Relaxed surfaces of Ir2TeSSb2 (P21)

Miller indices refer to the conventional cell with roughly a = 6.2 Å, b = 6.2 Å, c = 6.2 Å, beta = 90.2°. A slab's termination, or an adsorbate's site, needn't be the most stable one. Unless it was free, the lattice is the bulk crystal's, which may come from another functional.

A (102) slab (16 Ir, 8 S, 16 Sb and 8 Te atoms), relaxed in r2SCAN+rVV10:
48
Lattice="6.2615 0 0 0 13.6642 0 0 0 25.6451" pbc="T T F"
Sb 4.446 0.757 7.837
Te 5.504 4.317 8.149
Sb 5.232 7.724 8.123
S 3.611 11.097 8.305
S 1.242 13.523 8.597
Ir 0.366 2.013 8.658
Ir 2.981 8.884 8.684
Ir 5.657 12.15 8.681
Sb 2.842 3.019 8.77
Te 2.1 6.436 8.935
Sb 0.576 9.86 8.855
Ir 3.096 12.839 9.923
Ir 6.095 6.093 10.155
Sb 5.5 2.183 10.945
S 3.814 5.614 11.043
Sb 3.9 8.9 11.046
Te 5.42 12.288 11.165
Ir 3.169 3.319 11.344
Ir 0.015 9.814 11.508
Te 2.349 0.891 11.742
Sb 2.306 11.061 11.684
Sb 0.784 4.264 11.773
S 0.686 7.592 11.827
Ir 6.233 0.5 12.848
Ir 3.102 7.159 12.797
S 3.817 0.066 13.818
Sb 3.915 3.395 13.872
Te 5.48 6.768 13.903
Sb 5.437 10.261 13.961
Ir 3.146 11.508 14.137
Ir 0.038 4.339 14.301
Te 2.289 9.034 14.481
S 0.683 2.044 14.602
Sb 0.769 12.422 14.599
Sb 2.369 5.475 14.7
Ir 2.964 1.566 15.491
Ir 6.227 8.484 15.722
Te 5.23 1.222 16.71
Sb 3.707 11.463 16.79
Sb 5.973 4.639 16.875
Ir 3.496 5.645 16.987
S 4.373 7.8 17.048
Ir 2.526 9.172 16.964
Ir 6.111 12.439 16.962
S 0.48 10.226 17.34
Te 2.373 3.341 17.496
Sb 2.101 13.599 17.522
Sb 1.316 6.902 17.809

A (101) slab (12 Ir, 6 S, 12 Sb and 6 Te atoms), relaxed in r2SCAN+rVV10 with the first 12 atoms held:
36
Lattice="6.2615 0 0 0 8.5995 0 0 0 26.8679" pbc="T T F"
Sb 3.919 6.413 11.711
Sb 2.352 0.034 11.756
Ir 6.214 3.317 11.772
Ir 0.026 7.46 11.774
S 0.736 5.431 12.84
S 3.866 3.229 12.886
Sb 5.483 0.026 13.97
Ir 3.157 1.2 13.952
Sb 0.788 2.247 14.015
Ir 3.083 5.343 13.954
Te 5.469 5.354 15.12
Te 2.339 7.62 15.157
Sb 2.131 4.393 7.051
Sb 4.343 2.351 7.288
S 1.605 0.743 7.631
Ir 0.517 2.672 8.056
S 3.818 7.473 8.261
Ir 5.766 0.122 8.357
Ir 3.107 5.535 9.3
Ir 3.235 0.942 9.363
Sb 0.729 6.664 9.393
Sb 5.406 4.402 9.458
Te 2.144 3.244 10.262
Te 5.469 1.062 10.704
Sb 3.919 2.172 16.218
Ir 0.024 3.204 16.305
Sb 2.328 4.39 16.32
Ir 6.19 7.602 16.327
S 3.899 7.597 17.348
S 0.705 1.106 17.366
Ir 2.948 0.983 18.246
Ir 3.228 5.561 18.397
Sb 5.568 4.407 18.504
Sb 0.96 6.797 18.731
Te 2.477 3.337 19.694
Te 4.844 1.75 19.856
